Relaxed surfaces of Sc2In2S (R-3m)

Miller indices refer to the conventional cell with roughly a = 3.5 Å, c = 31.8 Å. A slab's termination, or an adsorbate's site, needn't be the most stable one. Unless it was free, the lattice is the bulk crystal's, which may come from another functional.

A (1 0 -1 10) slab (12 In, 6 S and 12 Sc atoms), relaxed in r2SCAN+rVV10:
30
Lattice="3.5026 0 0 0 14.5632 0 0 0 28.2295" pbc="T T F"
In 0 10.426 7.69
S 0 6.131 8.332
Sc 1.751 7.98 8.399
Sc 1.751 4.426 8.994
In 1.751 12.183 9.662
In 0 2.185 10.011
Sc 0 9.892 10.664
S 1.751 8.126 10.924
Sc 0 6.354 10.993
In 0 14.349 11.542
In 1.751 4.09 12.014
Sc 1.751 12.073 12.678
S 0 10.276 13.107
Sc 1.751 8.484 13.449
In 1.751 2.233 14.126
In 0 6.012 14.104
Sc 0 14.324 14.78
S 1.751 12.532 15.122
Sc 0 10.735 15.551
In 0 4.155 16.215
In 1.751 8.459 16.687
Sc 1.751 1.891 17.236
S 0 0.119 17.306
Sc 1.751 12.916 17.566
In 1.751 6.06 18.219
In 0 10.625 18.568
Sc 0 3.819 19.236
Sc 0 0.265 19.83
S 1.751 2.114 19.898
In 1.751 12.383 20.539

A (1 0 -1 13) slab (12 In, 6 S and 12 Sc atoms), relaxed in r2SCAN+rVV10 with the first 12 atoms held:
30
Lattice="3.5026 0 0 -1.7513 16.8116 0 0 0 27.8306" pbc="T T F"
Sc 0 5.595 11.627
Sc 1.751 11.427 12.422
In 1.751 3.353 12.816
S 0 9.696 12.97
In 1.751 16.04 13.123
Sc 1.751 7.966 13.518
Sc 0 13.798 14.313
In 0 5.725 14.707
S 1.751 12.068 14.861
In 1.751 1.6 15.014
Sc 0 10.338 15.409
Sc 1.751 16.17 16.204
In 0 9.103 7.607
Sc 1.751 6.787 8.653
S 0 4.966 8.949
In 1.751 11.165 9.364
Sc 1.751 3.376 9.833
Sc 0 9.019 10.603
In 0 1.239 11.1
S 1.751 7.3 11.102
In 0 13.664 11.287
In 1.751 8.1 16.544
In 0 3.714 16.73
S 0 14.465 16.729
Sc 1.751 12.746 17.228
Sc 1.751 1.577 17.998
In 0 10.6 18.467
S 1.751 16.799 18.882
Sc 0 14.978 19.178
In 1.751 12.662 20.224

A (01-12) slab (10 In, 5 S and 10 Sc atoms), relaxed in r2SCAN+rVV10 with the first 11 atoms held:
25
Lattice="3.5026 0 0 0 10.6742 0 0 0 29.3704" pbc="T T F"
S 0 9.525 11.707
In 1.751 5.568 11.973
Sc 1.751 0.139 12.985
Sc 0 7.662 13.407
In 0 2.233 14.419
S 1.751 8.95 14.685
In 0 4.993 14.952
Sc 0 10.239 15.964
Sc 1.751 7.087 16.385
In 1.751 1.658 17.397
S 0 8.376 17.664
Sc 0 8.798 7.698
S 1.751 10.365 8.479
In 0 3.513 9.191
In 0 6.26 9.214
Sc 0 0.702 9.998
Sc 1.751 8.417 10.321
In 1.751 2.738 11.677
In 1.751 4.489 17.693
Sc 1.751 9.484 19.049
Sc 0 6.524 19.372
In 0 0.966 20.157
In 0 3.713 20.179
S 1.751 7.535 20.891
Sc 0 9.102 21.672

A (01-18) slab (12 In, 6 S and 12 Sc atoms), relaxed in r2SCAN+rVV10:
30
Lattice="3.5026 0 0 0 13.2394 0 0 0 30.3494" pbc="T T F"
Sc 0 6.764 7.678
In 0 3.745 7.943
S 1.751 7.96 8.998
Sc 1.751 5.427 9.876
In 1.751 2.345 10.131
Sc 0 8.332 10.788
S 0 5.989 11.615
In 0 11.188 11.621
In 0 0.645 12.186
Sc 0 3.579 12.286
In 1.751 9.299 13.287
Sc 1.751 6.429 13.352
S 1.751 4.032 14.032
Sc 1.751 1.582 14.573
In 1.751 11.727 14.757
In 0 7.605 15.593
Sc 0 4.511 15.776
S 0 2.06 16.318
Sc 0 12.902 16.998
In 0 10.033 17.063
Sc 1.751 2.513 18.063
In 1.751 5.447 18.164
S 1.751 0.104 18.734
In 1.751 8.144 18.729
Sc 1.751 11 19.562
In 0 3.747 20.219
Sc 0 0.665 20.474
S 0 11.372 21.351
In 1.751 2.348 22.406
Sc 1.751 12.568 22.671

A (1 0 -1 22) slab (16 In, 8 S and 16 Sc atoms), relaxed in r2SCAN+rVV10 with the first 22 atoms held:
40
Lattice="3.5026 0 0 0 24.5901 0 0 0 29.1643" pbc="T T F"
Sc 1.751 9.683 11.71
Sc 0 3.825 12.282
S 0 8.126 12.643
In 0 17.078 12.622
In 0 23.764 12.664
Sc 0 12.427 13.003
Sc 1.751 6.569 13.575
S 1.751 10.87 13.936
In 1.751 19.822 13.914
In 1.751 1.918 13.957
Sc 1.751 15.171 14.296
Sc 0 9.313 14.868
In 0 4.662 15.25
S 0 13.614 15.229
In 0 22.566 15.207
Sc 0 17.915 15.589
Sc 1.751 12.057 16.161
In 1.751 0.72 16.5
In 1.751 7.406 16.543
S 1.751 16.358 16.521
Sc 1.751 20.659 16.882
Sc 0 14.801 17.454
In 0 6.226 7.584
In 1.751 8.673 8.799
Sc 1.751 4.239 9.157
S 0 2.535 9.883
In 0 11.577 10.06
Sc 0 6.904 10.508
Sc 1.751 1.174 11.1
S 1.751 5.353 11.391
In 1.751 14.323 11.351
In 0 10.161 17.813
S 0 19.131 17.774
Sc 0 23.31 18.064
Sc 1.751 17.58 18.656
In 1.751 12.907 19.104
S 1.751 21.949 19.282
Sc 0 20.245 20.008
In 0 15.811 20.365
In 1.751 18.258 21.58

A (1 1 -2 18) slab (18 In, 9 S and 18 Sc atoms), relaxed in r2SCAN+rVV10:
45
Lattice="6.0667 0 0 2.0222 14.8413 0 0 0 25.2771" pbc="T T F"
S 2.165 2.532 7.462
In 6.334 11.953 7.764
Sc 3.084 0.169 7.957
Sc 1.193 4.767 7.971
In 3.221 11.232 8.41
S 5.167 1.184 8.72
Sc 4.132 3.415 8.831
In 6.948 7.485 9.136
In 3.586 6.235 9.241
Sc 2.029 13.779 9.217
Sc 1.085 2.277 9.873
In 5.575 9.789 9.869
S 2.034 0.03 10.18
Sc 5.03 12.604 10.372
In 5.999 4.914 10.751
Sc 4.086 1.047 11.144
In 3.116 8.213 11.336
Sc 2.018 11.223 11.429
S 7.072 13.584 11.498
In 3.008 3.967 11.561
In 6.102 7.23 12.426
Sc 3.073 14.627 12.439
S 4.044 12.323 12.639
Sc 5.016 10.02 12.838
In 6.031 2.575 12.852
In 3.059 5.838 13.716
S 7.084 11.062 13.779
Sc 6.071 13.424 13.848
In 2.95 1.593 13.941
Sc 1.981 8.758 14.133
In 6.134 4.891 14.526
Sc 3.059 12.043 14.905
S 4.033 9.775 15.097
In 0.491 0.016 15.408
Sc 4.981 7.528 15.404
In 2.481 3.57 16.036
In 5.186 2.32 16.141
Sc 6.06 10.868 16.06
Sc 1.935 6.39 16.447
S 6.967 8.621 16.557
In 4.868 13.414 16.867
Sc 4.874 5.039 17.306
Sc 2.983 9.636 17.32
In 1.755 12.693 17.513
S 3.902 7.273 17.816

A (1 1 -2 15) slab (16 In, 8 S and 16 Sc atoms), relaxed in r2SCAN+rVV10:
40
Lattice="6.0667 0 0 -1.0111 13.6575 0 0 0 25.0631" pbc="T T F"
S 2.04 1.371 7.643
Sc 0.986 3.618 7.925
Sc 1.995 12.736 8.341
In 3.291 9.717 8.397
Sc 3.993 2.417 8.889
In 0.188 6.349 8.87
S 5.066 0.206 9.008
In 0.179 9.145 8.962
In 3.213 5.244 9.064
Sc 5.034 11.695 9.654
Sc 0.993 1.331 10.075
S 0.989 12.794 10.609
In 2.938 7.555 10.72
In -0.251 3.965 10.766
Sc 2.006 10.523 10.9
Sc 4.044 0.281 11.452
In 2.891 3.166 11.578
S 4.039 11.662 11.899
In -0.011 6.55 12.026
Sc 5.044 9.345 12.125
Sc 0.012 12.722 12.938
In 0.011 1.86 13.038
S 1.016 10.405 13.164
In 3.175 5.243 13.485
Sc 2.023 8.129 13.611
Sc 3.049 11.544 14.164
In 3.129 0.855 14.344
In 0.251 4.445 14.297
S 4.066 9.273 14.454
Sc 5.074 7.079 14.988
Sc 0.022 10.373 15.409
In 2.853 3.166 15.999
S 1.001 8.204 16.055
In 4.877 12.922 16.101
In 5.879 2.061 16.193
Sc 2.074 5.993 16.174
Sc 3.06 9.332 16.722
In 1.764 12.35 16.666
Sc 5.081 4.791 17.138
S 4.027 7.039 17.42
